Relaxed structures from a DFT study of Tc on Si's site in SiC (P63mc)

They can include metastable forms and reference structures, such as a clean host or a free molecule. Learned potentials proposed many of the starting structures, and made any amorphous part.

A periodic cell (C200Si199Tc, charge -1), relaxed in r2SCAN:
400
Lattice="15.3894 0 0 -7.6947 13.3276 0 0 0 20.1543" pbc="T T T"
Si 0.001 0.001 0.002
Si 9.231 0.001 0.002
Si 12.311 0 0.001
Si -1.538 2.667 0.002
Si 1.543 2.669 0.005
Si 7.689 2.669 0.005
Si 10.771 2.667 0.002
Si -3.078 5.333 0
Si -0.003 5.334 -0.001
Si 9.236 5.334 -0.001
Si -4.616 7.998 -0.001
Si -1.54 7.998 -0.001
Si 1.535 7.998 -0.001
Si 4.616 7.991 0.005
Si 7.698 7.998 -0.001
Si -6.155 10.662 0
Si -3.078 10.661 -0.001
Si -0.002 10.662 0
Si 3.077 10.661 0.002
Si 6.156 10.661 0.002
Si -4.616 13.324 -0.001
Si -1.54 13.324 -0.001
C 4.616 2.559 1.847
C 2.985 5.385 1.847
C 6.248 5.385 1.847
C 9.235 0 1.89
C 12.311 0 1.89
C 15.387 0 1.89
C 1.536 2.665 1.891
C 7.696 2.665 1.891
C 10.773 2.665 1.89
C 13.849 2.665 1.89
C -3.078 5.332 1.888
C -0.025 5.335 1.887
C 9.257 5.335 1.887
C -4.614 7.999 1.887
C -1.542 7.999 1.887
C 1.523 8.016 1.887
C 4.616 8 1.891
C 7.709 8.016 1.887
C -6.156 10.662 1.888
C -3.078 10.659 1.887
C -0.001 10.662 1.888
C 3.077 10.664 1.89
C 6.155 10.664 1.89
C -4.627 13.305 1.887
C -1.53 13.305 1.887
Si 0.002 1.779 2.52
Si 3.075 1.76 2.513
Si 6.157 1.76 2.514
Si 9.231 1.779 2.52
Si 12.311 1.778 2.519
Si -1.546 4.445 2.519
Si 1.522 4.45 2.513
Si 7.71 4.45 2.514
Si 10.778 4.445 2.519
Si -3.078 7.108 2.517
Si -0.004 7.111 2.517
Si 3.063 7.119 2.513
Si 6.169 7.119 2.514
Si 9.237 7.111 2.517
Si -4.617 9.774 2.517
Si -1.539 9.774 2.517
Si 1.534 9.778 2.519
Si 4.616 9.771 2.52
Si 7.699 9.778 2.519
Si -6.158 12.433 2.519
Si -3.078 12.435 2.517
Si 0.001 12.433 2.519
Si 3.077 12.439 2.519
Si 6.155 12.439 2.519
Tc 4.616 4.443 2.583
C 0 1.778 4.416
C 3.079 1.774 4.415
C 6.153 1.774 4.415
C 9.232 1.778 4.416
C 12.311 1.777 4.416
C -1.541 4.443 4.416
C 1.537 4.446 4.415
C 7.696 4.446 4.415
C 10.773 4.443 4.416
C -3.078 7.109 4.415
C -0.002 7.109 4.415
C 3.074 7.108 4.415
C 6.159 7.108 4.415
C 9.235 7.109 4.415
C -4.617 9.774 4.415
C -1.54 9.774 4.415
C 1.538 9.775 4.416
C 4.616 9.773 4.416
C 7.695 9.775 4.416
C -6.157 12.438 4.416
C -3.078 12.438 4.415
C 0 12.438 4.416
C 3.077 12.44 4.416
C 6.155 12.44 4.416
C 4.616 4.443 4.605
Si 0 0.001 5.037
Si 3.078 0.003 5.036
Si 6.154 0.003 5.036
Si 9.232 0.001 5.037
Si 12.311 0 5.037
Si -1.538 2.666 5.037
Si 1.545 2.67 5.034
Si 7.688 2.67 5.034
Si 10.771 2.666 5.037
Si -3.078 5.331 5.037
Si 0.002 5.331 5.036
Si 9.231 5.331 5.036
Si -4.618 7.997 5.036
Si -1.539 7.997 5.036
Si 1.54 7.995 5.036
Si 4.616 7.989 5.034
Si 7.692 7.995 5.036
Si -6.157 10.663 5.037
Si -3.078 10.663 5.036
Si 0 10.663 5.037
Si 3.078 10.661 5.037
Si 6.155 10.661 5.037
Si 4.616 2.668 5.06
Si 3.079 5.33 5.06
Si 6.154 5.33 5.06
C 0 0 6.928
C 9.233 0 6.928
C 12.311 0 6.928
C -1.539 2.666 6.928
C 1.539 2.666 6.928
C 7.693 2.666 6.928
C 10.772 2.666 6.928
C -3.078 5.332 6.928
C -0.003 5.333 6.93
C 9.235 5.333 6.93
C -4.617 7.997 6.928
C -1.54 7.997 6.928
C 1.536 7.998 6.93
C 4.616 7.996 6.928
C 7.697 7.998 6.93
C -6.156 10.662 6.928
C -3.078 10.662 6.928
C -0.001 10.662 6.928
C 3.077 10.662 6.928
C 6.155 10.662 6.928
C -4.617 13.325 6.93
C -1.54 13.325 6.93
C 4.616 2.649 6.957
C 3.062 5.34 6.957
C 6.17 5.34 6.957
Si 1.54 0.89 7.556
Si 4.616 0.883 7.569
Si 7.692 0.89 7.556
Si 10.771 0.889 7.556
Si 13.851 0.889 7.556
Si 0.001 3.555 7.556
Si 3.079 3.555 7.561
Si 6.154 3.555 7.561
Si 9.231 3.555 7.556
Si 12.311 3.555 7.556
Si -1.54 6.22 7.557
Si 1.533 6.223 7.569
Si 4.616 6.218 7.561
Si 7.699 6.223 7.57
Si 10.772 6.22 7.557
Si -3.078 8.885 7.556
Si 0 8.886 7.557
Si 3.077 8.883 7.556
Si 6.155 8.883 7.556
Si 9.233 8.886 7.557
Si -4.618 11.551 7.557
Si -1.539 11.551 7.557
Si 1.538 11.551 7.556
Si 4.616 11.55 7.556
Si 7.694 11.551 7.556
C 1.539 0.889 9.455
C 4.616 0.882 9.464
C 7.694 0.889 9.455
C 10.772 0.889 9.454
C 13.85 0.889 9.454
C -0.001 3.555 9.455
C 3.076 3.554 9.461
C 6.156 3.554 9.461
C 9.233 3.555 9.455
C 12.311 3.554 9.454
C -1.54 6.22 9.455
C 1.533 6.223 9.464
C 4.616 6.221 9.461
C 7.7 6.223 9.464
C 10.773 6.22 9.455
C -3.078 8.885 9.454
C -0.001 8.886 9.455
C 3.077 8.885 9.455
C 6.156 8.885 9.455
C 9.234 8.886 9.454
C -4.618 11.55 9.455
C -1.539 11.55 9.455
C 1.538 11.551 9.454
C 4.616 11.551 9.454
C 7.694 11.551 9.454
Si 0 0.001 10.076
Si 6.156 -0.001 10.079
Si 9.233 0.001 10.076
Si 12.311 0 10.076
Si -1.539 2.666 10.076
Si 1.539 2.666 10.078
Si 4.616 2.665 10.078
Si 7.694 2.666 10.078
Si 10.772 2.666 10.076
Si -3.078 5.332 10.076
Si -0.002 5.332 10.079
Si 3.076 5.332 10.078
Si 6.156 5.332 10.078
Si 9.235 5.332 10.079
Si -4.617 7.997 10.076
Si -1.54 7.997 10.076
Si 1.537 7.998 10.079
Si 4.616 7.996 10.078
Si 7.696 7.998 10.079
Si -6.156 10.662 10.076
Si -3.078 10.662 10.076
Si -0.001 10.662 10.076
Si 3.077 10.662 10.076
Si 6.155 10.662 10.076
Si -4.618 13.326 10.079
C -0.001 0 11.966
C 3.076 0 11.968
C 6.157 0 11.968
C 9.234 0 11.966
C 12.311 0 11.966
C -1.54 2.665 11.966
C 1.537 2.665 11.967
C 4.616 2.665 11.969
C 7.695 2.665 11.968
C 10.772 2.665 11.966
C -3.078 5.331 11.966
C -0.002 5.331 11.968
C 3.077 5.332 11.969
C 6.156 5.332 11.969
C 9.235 5.331 11.968
C -4.617 7.997 11.966
C -1.54 7.997 11.966
C 1.538 7.999 11.968
C 4.616 7.998 11.968
C 7.694 7.999 11.968
C -6.157 10.663 11.966
C -3.078 10.662 11.966
C 0 10.663 11.966
C 3.078 10.663 11.966
C 6.155 10.663 11.966
Si -0.001 1.777 12.597
Si 3.077 1.777 12.598
Si 6.155 1.777 12.598
Si 9.233 1.777 12.597
Si 12.311 1.777 12.597
Si -1.54 4.442 12.597
Si 1.538 4.443 12.598
Si 4.616 4.443 12.598
Si 7.694 4.443 12.598
Si 10.773 4.442 12.597
Si -3.078 7.108 12.596
Si -0.001 7.109 12.597
Si 3.078 7.109 12.598
Si 6.155 7.109 12.598
Si 9.233 7.108 12.597
Si -4.618 9.774 12.596
Si -1.539 9.774 12.596
Si 1.539 9.775 12.597
Si 4.616 9.774 12.597
Si 7.694 9.775 12.597
Si -6.157 12.439 12.597
Si -3.078 12.439 12.597
Si 0 12.439 12.597
Si 3.078 12.44 12.596
Si 6.155 12.44 12.597
C -0.001 1.777 14.492
C 3.077 1.777 14.492
C 6.156 1.777 14.492
C 9.234 1.777 14.492
C 12.311 1.777 14.492
C -1.541 4.442 14.491
C 1.538 4.443 14.492
C 4.616 4.443 14.492
C 7.695 4.443 14.492
C 10.773 4.442 14.491
C -3.078 7.108 14.491
C -0.001 7.109 14.491
C 3.077 7.109 14.492
C 6.155 7.109 14.492
C 9.233 7.108 14.491
C -4.618 9.774 14.491
C -1.539 9.774 14.491
C 1.539 9.776 14.491
C 4.616 9.775 14.492
C 7.694 9.775 14.491
C -6.158 12.439 14.491
C -3.078 12.439 14.491
C 0.001 12.439 14.491
C 3.078 12.44 14.492
C 6.155 12.44 14.492
Si -0.001 0 15.117
Si 3.076 0 15.114
Si 6.157 0 15.114
Si 9.234 0 15.117
Si 12.311 0 15.117
Si -1.54 2.666 15.117
Si 1.538 2.666 15.116
Si 4.616 2.666 15.116
Si 7.695 2.666 15.116
Si 10.772 2.666 15.117
Si -3.078 5.331 15.115
Si -0.002 5.33 15.114
Si 3.077 5.331 15.116
Si 6.155 5.331 15.116
Si 9.234 5.33 15.114
Si -4.618 7.997 15.115
Si -1.539 7.997 15.115
Si 1.539 7.998 15.114
Si 4.616 7.997 15.116
Si 7.694 7.998 15.114
Si -6.157 10.663 15.115
Si -3.078 10.663 15.115
Si 0 10.663 15.115
Si 3.078 10.663 15.117
Si 6.155 10.663 15.117
C -0.001 0 17.005
C 9.233 0 17.005
C 12.311 0 17.005
C -1.54 2.666 17.005
C 1.537 2.665 17.003
C 4.616 2.664 17.002
C 7.695 2.665 17.003
C 10.772 2.666 17.005
C -3.078 5.331 17.003
C -0.003 5.33 16.999
C 3.076 5.332 17.002
C 6.157 5.332 17.002
C 9.236 5.33 16.999
C -4.617 7.997 17.002
C -1.54 7.997 17.002
C 1.538 8 16.999
C 4.616 7.998 17.003
C 7.695 8 16.999
C -6.157 10.663 17.003
C -3.078 10.662 17.002
C 0 10.663 17.003
C 3.077 10.663 17.005
C 6.155 10.663 17.005
C -4.62 13.326 16.999
C -1.537 13.326 16.999
Si 1.539 0.889 17.637
Si 4.616 0.883 17.629
Si 7.693 0.889 17.637
Si 10.772 0.889 17.637
Si 13.85 0.889 17.637
Si 0 3.555 17.637
Si 3.077 3.554 17.636
Si 6.156 3.554 17.636
Si 9.232 3.555 17.637
Si 12.311 3.555 17.637
Si -1.54 6.22 17.635
Si 1.533 6.223 17.629
Si 4.616 6.221 17.636
Si 7.699 6.223 17.629
Si 10.773 6.22 17.635
Si -3.078 8.885 17.635
Si -0.001 8.886 17.635
Si 3.077 8.885 17.637
Si 6.155 8.885 17.637
Si 9.233 8.886 17.635
Si -4.618 11.55 17.635
Si -1.539 11.55 17.635
Si 1.538 11.551 17.637
Si 4.616 11.551 17.637
Si 7.694 11.551 17.637
C 1.539 0.889 19.531
C 4.616 0.872 19.512
C 7.693 0.889 19.531
C 10.772 0.889 19.531
C 13.85 0.889 19.531
C 0 3.555 19.531
C 3.077 3.554 19.526
C 6.156 3.554 19.526
C 9.233 3.555 19.531
C 12.311 3.555 19.531
C -1.543 6.221 19.527
C 1.524 6.229 19.512
C 4.616 6.22 19.526
C 7.709 6.229 19.512
C 10.775 6.221 19.527
C -3.078 8.886 19.528
C -0.003 8.888 19.527
C 3.077 8.885 19.531
C 6.156 8.885 19.531
C 9.236 8.888 19.527
C -4.618 11.548 19.527
C -1.539 11.548 19.527
C 1.538 11.551 19.531
C 4.616 11.551 19.531
C 7.694 11.551 19.531
Si 4.616 2.65 20.144
Si 3.064 5.339 20.144
Si 6.169 5.339 20.144
